Relaxed surfaces of Sr3Cd2As2Se2 (R-3m)

Miller indices refer to the conventional cell with roughly a = 4.5 Å, c = 44.0 Å. A slab's termination, or an adsorbate's site, needn't be the most stable one. Unless it was free, the lattice is the bulk crystal's, which may come from another functional.

A (10-17) slab (8 As, 8 Cd, 8 Se and 12 Sr atoms), relaxed in r2SCAN:
36
Lattice="4.4606 0 0 -2.2303 17.2306 0 0 0 27.4019" pbc="T T F"
Cd 0 7.158 8.195
As 2.23 8.594 8.219
Sr 0 10.85 8.527
Se 2.23 13.04 8.61
Se 0 0.191 8.917
Sr 0 15.218 8.865
Sr 2.23 2.356 9.105
As 0 4.636 9.052
Cd 2.23 5.916 9.915
Cd 2.23 9.072 10.9
As 0 10.512 11.625
Sr 2.23 12.789 11.74
Se 0 15.017 11.927
Sr 0 -0.002 12.053
Se 2.23 2.215 12.197
Sr 0 4.435 12.35
As 2.23 6.71 12.49
Cd 0 8.132 13.114
Cd 0 11.12 14.288
As 2.23 12.542 14.912
Sr 0 14.817 15.052
Se 2.23 17.037 15.205
Sr 2.23 2.022 15.349
Se 0 4.234 15.475
Sr 2.23 6.463 15.662
As 0 8.739 15.776
Cd 2.23 10.18 16.502
Cd 2.23 13.336 17.487
As 0 14.615 18.35
Sr 2.23 16.895 18.297
Se 2.23 1.83 18.485
Sr 0 4.034 18.537
Se 2.23 6.211 18.792
Sr 0 8.401 18.875
As 2.23 10.658 19.183
Cd 0 12.093 19.207

A (0001) slab (2 As, 2 Cd, 2 Se and 3 Sr atoms), relaxed in r2SCAN:
9
Lattice="4.4606 0 0 -2.2303 3.863 0 0 0 28.1204" pbc="T T F"
Cd 0 0 7.912
As 0 2.575 8.5
Sr 2.23 1.288 10.461
Se 0 0 12.26
Sr 0 2.575 14.06
Se 2.23 1.288 15.861
Sr 0 0 17.659
As 0 2.575 19.62
Cd 2.23 1.288 20.209

A (1 0 -1 10) slab (8 As, 8 Cd, 8 Se and 12 Sr atoms), relaxed in r2SCAN:
36
Lattice="4.4606 0 0 0 19.5309 0 0 0 25.5375" pbc="T T F"
As 0 3.997 7.623
Sr 2.23 1.795 7.991
Cd 2.23 5.243 8.099
Se 0 19.13 8.222
Sr 2.23 17.02 8.539
Se 0 14.821 8.668
Sr 2.23 12.705 8.915
As 0 10.434 8.989
Cd 2.23 9.04 9.133
As 2.23 6.711 10.458
Sr 0 4.339 10.792
Se 2.23 2.182 11.108
Cd 0 8.102 11.069
Sr 0 -0.001 11.323
Cd 0 11.32 11.578
Se 2.23 17.305 11.618
Sr 0 15.13 11.778
As 2.23 12.836 12.036
As 0 9.242 13.502
Sr 2.23 6.948 13.759
Se 0 4.772 13.92
Cd 2.23 10.758 13.959
Sr 2.23 2.548 14.215
Se 0 0.365 14.43
Cd 2.23 13.976 14.469
Sr 2.23 17.739 14.746
As 0 15.367 15.08
Cd 0 13.038 16.404
As 2.23 11.644 16.548
Sr 0 9.372 16.622
Se 2.23 7.257 16.869
Sr 0 5.058 16.998
Se 2.23 2.948 17.316
Cd 0 16.835 17.439
Sr 0 0.752 17.546
As 2.23 18.081 17.914
